Relaxed point defects in SiC (P63mc)

Each is one defect in a periodic cell, named by the atoms that it adds and removes. Nearby atoms may have rearranged, and its site needn't be the most stable one. Unless it was free, the lattice is the bulk crystal's, which may come from another functional.

Bi in place of one C atom (BiC53Si54, charge +1), loosely relaxed in r2SCAN:
108
Lattice="9.2355 0 0 4.6177 7.9982 0 0 0 15.1058" pbc="T T T"
Si 4.614 2.66 0.007
Si 3.075 5.326 0.007
Si 6.153 5.326 0.007
Si 9.232 5.327 0.01
Si 7.693 7.992 0.01
Si 10.771 7.993 0.009
Si 1.586 2.69 0.073
Si 7.641 2.692 0.071
Si 4.615 7.931 0.071
C 9.234 1.773 0.605
C 4.616 4.44 0.629
C 9.235 7.107 0.626
C 3.092 1.766 0.654
C 6.141 1.767 0.653
C 7.694 4.457 0.654
C 10.774 4.457 0.654
C 6.17 7.096 0.654
C 12.299 7.096 0.653
Si 3.088 1.775 2.528
Si 6.153 1.775 2.527
Si 9.238 1.777 2.519
Si 4.62 4.443 2.517
Si 7.698 4.451 2.528
Si 10.779 4.451 2.528
Si 6.165 7.105 2.528
Si 9.239 7.11 2.514
Si 12.312 7.105 2.527
C 1.544 0.891 3.133
C 4.623 0.89 3.136
C 7.702 0.891 3.133
C 3.085 3.558 3.14
C 6.161 3.558 3.139
C 9.241 3.556 3.133
C 4.623 6.222 3.139
C 7.703 6.224 3.136
C 10.779 6.224 3.136
Si 1.548 0.895 5.016
Si 4.627 0.894 5.002
Si 7.705 0.894 5.015
Si 3.09 3.562 5.021
Si 6.163 3.562 5.021
Si 9.244 3.56 5.016
Si 4.627 6.223 5.021
Si 7.706 6.226 5.002
Si 10.784 6.227 5.002
C 0.012 0.006 5.635
C 3.102 0.001 5.606
C 6.158 0.002 5.606
C 1.552 2.675 5.636
C 4.629 2.672 5.644
C 7.706 2.675 5.636
C 3.088 5.341 5.644
C 6.172 5.342 5.644
C 9.248 5.354 5.607
Si 1.558 2.677 7.518
Si 4.625 2.669 7.531
Si 7.691 2.678 7.516
Si 3.084 5.337 7.531
Si 6.166 5.337 7.531
Si 9.244 5.368 7.468
Si 4.626 7.987 7.515
Si 7.731 7.988 7.468
Si 10.757 7.988 7.468
C 1.587 0.862 8.078
C 7.661 0.867 8.076
C 9.238 3.61 8.078
C 4.623 0.886 8.156
C 3.083 3.556 8.171
C 6.161 3.558 8.17
C 4.623 6.221 8.17
C 7.706 6.226 8.156
C 10.776 6.226 8.157
Si 1.867 0.688 9.9
Si 7.375 0.699 9.896
Si 9.229 3.937 9.901
Si 4.619 0.895 10.058
Si 3.086 3.557 10.054
Si 6.148 3.559 10.053
Si 4.619 6.207 10.052
Si 7.695 6.218 10.057
Si 10.781 6.217 10.058
C 3.142 1.773 10.693
C 6.09 1.782 10.69
C 4.615 4.438 10.696
C 7.657 4.492 10.693
C 10.805 4.496 10.693
C 6.181 7.047 10.693
C 12.288 7.045 10.69
C 9.234 7.106 10.687
Bi 9.241 1.781 10.797
Si 3.082 1.765 12.599
Si 6.143 1.768 12.598
Si 4.612 4.436 12.588
Si 7.691 4.447 12.599
Si 10.768 4.447 12.599
Si 6.161 7.097 12.599
Si 9.231 7.103 12.585
Si 12.302 7.096 12.598
Si 9.229 1.769 13.148
C 4.609 2.656 13.214
C 6.149 5.322 13.214
C 9.227 5.323 13.215
C 12.305 5.322 13.214
C 7.688 7.988 13.214
C 10.768 7.99 13.212
C 1.587 2.689 13.312
C 7.63 2.691 13.312
C 4.61 7.919 13.312

Bi in place of one C atom (BiC53Si54, charge -1), loosely relaxed in r2SCAN:
108
Lattice="9.2355 0 0 4.6177 7.9982 0 0 0 15.1058" pbc="T T T"
Si 4.606 2.654 -0.001
Si 6.146 5.321 0.002
Si 9.223 5.319 0.002
Si 12.302 5.321 -0.001
Si 7.683 7.986 0.002
Si 10.765 7.988 0
Si 1.561 2.675 0.058
Si 7.651 2.677 0.054
Si 4.608 7.945 0.054
C 6.138 1.764 0.65
C 9.227 1.768 0.637
C 4.609 4.434 0.631
C 9.228 7.101 0.627
C 3.081 1.763 0.652
C 7.687 4.448 0.657
C 10.767 4.448 0.653
C 6.159 7.094 0.655
C 12.295 7.094 0.65
Si 3.082 1.772 2.525
Si 6.149 1.772 2.523
Si 9.234 1.776 2.53
Si 4.616 4.441 2.514
Si 7.696 4.449 2.53
Si 10.772 4.448 2.526
Si 6.161 7.105 2.529
Si 9.233 7.107 2.513
Si 12.307 7.104 2.524
C 1.542 0.889 3.142
C 4.619 0.889 3.135
C 7.696 0.889 3.138
C 3.08 3.556 3.137
C 6.157 3.556 3.137
C 9.237 3.556 3.144
C 4.619 6.22 3.137
C 7.699 6.223 3.142
C 10.775 6.222 3.136
Si 1.551 0.893 5.03
Si 4.623 0.893 5.009
Si 7.7 0.893 5.025
Si 3.088 3.562 5.025
Si 6.16 3.562 5.024
Si 9.242 3.566 5.032
Si 4.623 6.223 5.024
Si 7.708 6.229 5.017
Si 10.778 6.227 5.011
C 0.009 0.004 5.633
C 3.104 0.004 5.616
C 6.153 0.002 5.606
C 1.555 2.678 5.635
C 4.628 2.673 5.643
C 7.7 2.676 5.634
C 3.087 5.341 5.643
C 6.167 5.342 5.641
C 9.249 5.358 5.62
Si 1.544 2.67 7.531
Si 4.624 2.669 7.544
Si 7.697 2.674 7.524
Si 3.083 5.339 7.543
Si 6.164 5.338 7.538
Si 9.236 5.36 7.509
Si 4.624 7.996 7.523
Si 7.72 7.985 7.504
Si 10.759 7.99 7.483
C 1.573 0.869 8.066
C 7.659 0.868 8.073
C 9.235 3.591 8.064
C 7.689 6.218 8.127
C 10.783 6.229 8.146
C 4.627 0.89 8.151
C 3.08 3.556 8.17
C 6.16 3.555 8.175
C 4.619 6.225 8.176
Si 1.944 0.619 9.877
Si 7.354 0.684 9.903
Si 9.212 4.058 9.87
Si 7.726 6.231 10.035
Si 4.595 0.879 10.062
Si 3.074 3.549 10.064
Si 6.138 3.55 10.07
Si 4.608 6.2 10.071
Si 10.75 6.203 10.057
Bi 9.266 1.806 10.648
C 3.13 1.781 10.708
C 6.08 1.78 10.69
C 4.602 4.426 10.689
C 7.622 4.491 10.707
C 10.812 4.48 10.709
C 6.165 7.014 10.703
C 12.282 7.031 10.689
C 9.248 7.119 10.715
Si 3.068 1.761 12.587
Si 6.14 1.764 12.578
Si 4.604 4.429 12.574
Si 7.669 4.433 12.585
Si 10.763 4.433 12.588
Si 6.139 7.082 12.583
Si 9.226 7.099 12.581
Si 12.3 7.09 12.577
Si 9.215 1.757 13.005
C 4.6 2.647 13.217
C 6.138 5.314 13.225
C 9.215 5.312 13.215
C 12.295 5.316 13.218
C 7.673 7.979 13.216
C 10.763 7.984 13.215
C 1.562 2.671 13.304
C 7.633 2.676 13.301
C 4.601 7.924 13.3

Bi in place of one C atom (BiC53Si54, atomic moments summing to 0.3 μB), loosely relaxed in r2SCAN:
108
Lattice="9.2355 0 0 4.6177 7.9982 0 0 0 15.1058" pbc="T T T"
Si 4.613 2.658 0.005
Si 6.152 5.325 0.006
Si 9.23 5.325 0.007
Si 12.308 5.325 0.005
Si 7.691 7.99 0.007
Si 10.771 7.992 0.006
Si 1.574 2.682 0.067
Si 7.651 2.685 0.064
Si 4.614 7.943 0.064
C 9.233 1.773 0.627
C 4.615 4.438 0.63
C 9.234 7.106 0.626
C 3.089 1.766 0.653
C 6.143 1.768 0.652
C 7.693 4.453 0.655
C 10.773 4.453 0.653
C 6.166 7.097 0.654
C 12.301 7.097 0.652
Si 3.088 1.775 2.526
Si 6.154 1.776 2.526
Si 9.239 1.778 2.529
Si 4.62 4.444 2.516
Si 7.699 4.451 2.529
Si 10.778 4.451 2.527
Si 6.166 7.106 2.528
Si 9.238 7.11 2.514
Si 12.312 7.106 2.526
C 1.546 0.891 3.139
C 4.623 0.891 3.135
C 7.7 0.891 3.136
C 3.085 3.558 3.139
C 6.161 3.559 3.139
C 9.241 3.559 3.139
C 4.624 6.222 3.139
C 7.703 6.224 3.139
C 10.78 6.224 3.135
Si 1.552 0.895 5.024
Si 4.627 0.895 5.004
Si 7.705 0.895 5.021
Si 3.091 3.562 5.023
Si 6.164 3.563 5.024
Si 9.246 3.564 5.025
Si 4.627 6.224 5.023
Si 7.71 6.229 5.01
Si 10.783 6.228 5.005
C 0.013 0.006 5.636
C 3.106 0.004 5.611
C 6.157 0.003 5.605
C 1.556 2.678 5.637
C 4.63 2.673 5.645
C 7.706 2.677 5.636
C 3.089 5.342 5.644
C 6.172 5.343 5.643
C 9.251 5.357 5.613
Si 1.552 2.675 7.525
Si 4.627 2.671 7.539
Si 7.696 2.677 7.522
Si 3.086 5.339 7.538
Si 6.167 5.339 7.535
Si 9.242 5.365 7.488
Si 4.627 7.993 7.521
Si 7.727 7.988 7.485
Si 10.761 7.99 7.473
C 1.582 0.867 8.073
C 7.661 0.868 8.078
C 9.239 3.602 8.072
C 7.7 6.223 8.143
C 4.628 0.889 8.155
C 3.083 3.557 8.174
C 6.163 3.557 8.176
C 4.623 6.224 8.176
C 10.782 6.229 8.153
Si 1.908 0.653 9.891
Si 7.374 0.697 9.905
Si 9.222 4.004 9.887
Si 7.714 6.226 10.047
Si 4.608 0.889 10.062
Si 3.083 3.555 10.062
Si 6.146 3.556 10.064
Si 4.616 6.205 10.065
Si 10.767 6.209 10.06
C 3.138 1.779 10.704
C 6.087 1.782 10.692
Bi 9.265 1.801 10.704
C 4.611 4.434 10.696
C 7.64 4.493 10.704
C 10.813 4.488 10.705
C 6.175 7.03 10.702
C 12.287 7.039 10.692
C 9.244 7.115 10.703
Si 3.077 1.765 12.595
Si 6.145 1.768 12.59
Si 4.61 4.434 12.584
Si 7.683 4.442 12.594
Si 10.769 4.441 12.596
Si 6.153 7.091 12.593
Si 9.232 7.102 12.585
Si 12.304 7.095 12.59
Si 9.225 1.765 13.071
C 4.607 2.652 13.216
C 6.146 5.32 13.222
C 9.224 5.319 13.216
C 12.303 5.321 13.217
C 7.684 7.985 13.216
C 10.769 7.989 13.214
C 1.577 2.682 13.31
C 7.635 2.685 13.307
C 4.608 7.924 13.307

Bi in place of one C atom (BiC53Si54, charge +1), relaxed in HSE06:
108
Lattice="9.2355 0 0 4.6177 7.9982 0 0 0 15.1058" pbc="T T T"
Si 4.614 2.66 0.006
Si 3.075 5.326 0.006
Si 6.153 5.326 0.006
Si 9.232 5.328 0.009
Si 7.694 7.992 0.009
Si 10.771 7.992 0.008
Si 1.587 2.69 0.075
Si 7.641 2.692 0.074
Si 4.615 7.931 0.074
C 9.234 1.774 0.604
C 4.616 4.44 0.627
C 9.235 7.107 0.626
C 3.094 1.766 0.654
C 6.14 1.767 0.653
C 7.694 4.459 0.654
C 10.775 4.459 0.654
C 6.172 7.096 0.654
C 12.298 7.096 0.653
Si 3.088 1.775 2.528
Si 6.153 1.775 2.528
Si 9.238 1.777 2.516
Si 4.62 4.443 2.516
Si 7.697 4.45 2.529
Si 10.779 4.45 2.529
Si 6.165 7.105 2.529
Si 9.238 7.11 2.514
Si 12.311 7.105 2.528
C 1.543 0.892 3.134
C 4.623 0.889 3.135
C 7.703 0.892 3.133
C 3.085 3.558 3.14
C 6.161 3.558 3.14
C 9.241 3.555 3.134
C 4.623 6.221 3.14
C 7.703 6.224 3.135
C 10.779 6.224 3.136
Si 1.548 0.894 5.016
Si 4.627 0.895 5.002
Si 7.705 0.894 5.016
Si 3.09 3.562 5.022
Si 6.163 3.562 5.022
Si 9.245 3.56 5.016
Si 4.627 6.223 5.022
Si 7.705 6.226 5.002
Si 10.784 6.226 5.002
C 0.012 0.006 5.637
C 3.103 0.001 5.606
C 6.157 0.002 5.605
C 1.552 2.675 5.638
C 4.629 2.672 5.645
C 7.707 2.675 5.637
C 3.088 5.341 5.645
C 6.172 5.342 5.645
C 9.247 5.355 5.606
Si 1.557 2.676 7.52
Si 4.624 2.668 7.532
Si 7.69 2.678 7.517
Si 3.084 5.337 7.532
Si 6.166 5.337 7.532
Si 9.243 5.37 7.467
Si 4.625 7.986 7.517
Si 7.733 7.987 7.467
Si 10.756 7.987 7.467
C 1.588 0.861 8.077
C 7.66 0.866 8.076
C 9.237 3.61 8.078
C 4.623 0.885 8.159
C 3.083 3.556 8.172
C 6.16 3.557 8.17
C 4.622 6.22 8.17
C 7.706 6.226 8.16
C 10.775 6.227 8.159
Si 1.867 0.688 9.899
Si 7.376 0.7 9.896
Si 9.229 3.939 9.899
Si 4.62 0.896 10.061
Si 3.085 3.556 10.054
Si 6.15 3.559 10.052
Si 4.62 6.208 10.052
Si 7.695 6.218 10.059
Si 10.783 6.217 10.06
C 3.139 1.772 10.694
C 6.094 1.782 10.691
C 4.614 4.438 10.696
C 7.659 4.49 10.694
C 10.803 4.494 10.694
C 6.179 7.049 10.694
C 12.29 7.048 10.691
C 9.235 7.106 10.687
Bi 9.242 1.781 10.782
Si 3.079 1.764 12.6
Si 6.145 1.767 12.599
Si 4.612 4.436 12.588
Si 7.693 4.446 12.599
Si 10.767 4.445 12.6
Si 6.16 7.099 12.599
Si 9.231 7.103 12.585
Si 12.302 7.098 12.599
Si 9.229 1.769 13.136
C 4.609 2.655 13.212
C 6.149 5.322 13.212
C 9.227 5.324 13.214
C 12.304 5.322 13.212
C 7.689 7.988 13.214
C 10.767 7.989 13.212
C 1.586 2.688 13.313
C 7.631 2.691 13.313
C 4.611 7.921 13.313

Bi in place of one C atom (BiC53Si54, atomic moments summing to 0.2 μB), loosely relaxed in HSE06:
108
Lattice="9.2355 0 0 4.6177 7.9982 0 0 0 15.1058" pbc="T T T"
Si 4.613 2.659 0.003
Si 3.073 5.325 0.002
Si 6.152 5.325 0.003
Si 9.23 5.325 0.004
Si 7.691 7.99 0.004
Si 10.77 7.991 0.004
Si 1.576 2.683 0.07
Si 7.649 2.684 0.069
Si 4.614 7.942 0.068
C 9.234 1.773 0.626
C 4.615 4.439 0.63
C 9.234 7.105 0.627
C 3.091 1.765 0.655
C 6.14 1.765 0.654
C 7.693 4.456 0.656
C 10.773 4.456 0.655
C 6.169 7.096 0.656
C 12.299 7.096 0.654
Si 3.087 1.775 2.529
Si 6.155 1.775 2.528
Si 9.238 1.778 2.524
Si 4.62 4.443 2.517
Si 7.699 4.449 2.53
Si 10.778 4.45 2.529
Si 6.164 7.106 2.53
Si 9.238 7.11 2.514
Si 12.312 7.106 2.528
C 1.544 0.892 3.141
C 4.624 0.891 3.136
C 7.702 0.892 3.14
C 3.085 3.558 3.142
C 6.161 3.558 3.141
C 9.241 3.557 3.141
C 4.623 6.222 3.141
C 7.703 6.224 3.138
C 10.78 6.224 3.137
Si 1.552 0.896 5.026
Si 4.628 0.897 5.007
Si 7.705 0.896 5.024
Si 3.092 3.564 5.028
Si 6.164 3.564 5.026
Si 9.247 3.565 5.027
Si 4.628 6.225 5.026
Si 7.708 6.229 5.009
Si 10.785 6.228 5.008
C 0.013 0.007 5.638
C 3.106 0.004 5.609
C 6.158 0.004 5.608
C 1.556 2.678 5.641
C 4.631 2.674 5.648
C 7.707 2.678 5.638
C 3.09 5.344 5.647
C 6.173 5.344 5.645
C 9.25 5.359 5.609
Si 1.554 2.675 7.53
Si 4.627 2.669 7.542
Si 7.695 2.678 7.524
Si 3.085 5.34 7.541
Si 6.168 5.34 7.537
Si 9.241 5.368 7.483
Si 4.627 7.991 7.523
Si 7.73 7.985 7.481
Si 10.756 7.988 7.477
C 1.585 0.864 8.073
C 7.659 0.866 8.075
C 9.238 3.605 8.069
C 7.701 6.224 8.148
C 4.624 0.887 8.158
C 3.085 3.558 8.172
C 6.162 3.559 8.173
C 4.624 6.222 8.173
C 10.778 6.227 8.155
Si 1.906 0.658 9.889
Si 7.362 0.689 9.898
Si 9.225 4.003 9.883
Si 4.617 0.89 10.064
Si 3.082 3.554 10.06
Si 6.146 3.556 10.061
Si 4.616 6.206 10.061
Si 7.708 6.223 10.051
Si 10.774 6.216 10.061
C 3.14 1.775 10.7
C 6.095 1.782 10.692
Bi 9.255 1.798 10.7
C 4.611 4.434 10.691
C 7.644 4.489 10.7
C 10.812 4.492 10.7
C 6.173 7.037 10.698
C 12.293 7.046 10.692
C 9.241 7.112 10.697
Si 3.077 1.764 12.594
Si 6.146 1.766 12.59
Si 4.611 4.434 12.579
Si 7.683 4.44 12.592
Si 10.768 4.441 12.593
Si 6.152 7.092 12.591
Si 9.231 7.102 12.58
Si 12.304 7.096 12.589
Si 9.225 1.765 13.074
C 4.608 2.653 13.215
C 6.146 5.319 13.219
C 9.223 5.319 13.213
C 12.303 5.32 13.215
C 7.684 7.984 13.213
C 10.767 7.986 13.214
C 1.578 2.682 13.312
C 7.635 2.684 13.31
C 4.609 7.925 13.309

Bi in place of one C atom (BiC53Si54, charge -1), loosely relaxed in HSE06:
108
Lattice="9.2355 0 0 4.6177 7.9982 0 0 0 15.1058" pbc="T T T"
Si 6.145 5.321 -0.001
Si 1.563 2.675 0.063
Si 7.65 2.676 0.06
Si 4.608 7.945 0.059
C 9.228 1.769 0.638
C 4.609 4.434 0.63
C 9.227 7.101 0.626
C 3.083 1.761 0.654
C 6.136 1.762 0.652
C 7.687 4.45 0.655
C 10.766 4.45 0.654
C 6.161 7.093 0.655
C 12.294 7.093 0.652
Si 3.081 1.772 2.526
Si 6.15 1.772 2.525
Si 9.234 1.775 2.529
Si 4.615 4.44 2.514
Si 7.694 4.446 2.529
Si 10.772 4.446 2.527
Si 6.159 7.104 2.529
Si 9.233 7.107 2.512
Si 12.307 7.104 2.526
C 1.54 0.889 3.144
C 4.619 0.889 3.134
C 7.697 0.889 3.141
C 3.081 3.556 3.14
C 6.156 3.556 3.139
C 9.236 3.555 3.144
C 4.618 6.219 3.14
C 7.698 6.222 3.138
C 10.775 6.222 3.135
Si 1.551 0.895 5.031
Si 4.624 0.895 5.008
Si 7.7 0.894 5.027
Si 3.088 3.563 5.029
Si 6.16 3.562 5.027
Si 9.244 3.566 5.033
Si 4.623 6.223 5.027
Si 7.707 6.229 5.014
Si 10.78 6.227 5.01
C 0.009 0.005 5.636
C 3.105 0.005 5.609
C 6.154 0.003 5.604
C 1.555 2.678 5.639
C 4.627 2.674 5.646
C 7.701 2.678 5.636
C 3.087 5.343 5.644
C 6.168 5.342 5.64
C 9.248 5.359 5.611
Si 1.546 2.671 7.536
Si 4.625 2.667 7.547
Si 7.695 2.674 7.528
Si 6.165 5.34 7.537
Si 12.317 5.341 7.545
Si 9.233 5.364 7.501
Si 4.623 7.994 7.527
Si 7.722 7.982 7.494
Si 10.754 7.987 7.479
C 1.577 0.866 8.066
C 7.653 0.864 8.073
C 9.234 3.595 8.061
C 7.69 6.22 8.13
C 10.778 6.228 8.148
C 4.623 0.887 8.153
C 3.082 3.557 8.17
C 6.159 3.557 8.173
C 4.62 6.222 8.173
Si 1.942 0.623 9.877
Si 7.35 0.681 9.901
Si 9.214 4.063 9.866
Si 7.721 6.226 10.037
Si 4.602 0.88 10.064
Si 3.074 3.548 10.063
Si 6.139 3.55 10.066
Si 4.607 6.201 10.068
Si 10.755 6.206 10.057
C 3.132 1.777 10.705
C 6.088 1.778 10.689
Bi 9.263 1.81 10.658
C 4.603 4.427 10.686
C 7.625 4.486 10.705
C 10.812 4.483 10.706
C 6.163 7.019 10.701
C 12.285 7.037 10.688
C 9.245 7.117 10.707
Si 3.068 1.76 12.587
Si 6.141 1.762 12.579
Si 4.604 4.429 12.57
Si 7.67 4.43 12.584
Si 10.763 4.433 12.586
Si 6.138 7.083 12.582
Si 9.227 7.099 12.575
Si 12.3 7.091 12.577
Si 9.215 1.757 13.025
C 4.601 2.646 13.215
C 6.139 5.313 13.222
C 9.214 5.312 13.211
C 12.295 5.315 13.216
C 7.674 7.977 13.211
C 10.762 7.982 13.214
C 1.565 2.672 13.309
C 7.632 2.676 13.306
C 4.601 7.923 13.305
Si 4.607 2.654 15.103
Si 9.223 5.32 15.103
Si 12.302 5.321 15.103
Si 7.684 7.986 15.103
Si 10.765 7.987 15.104
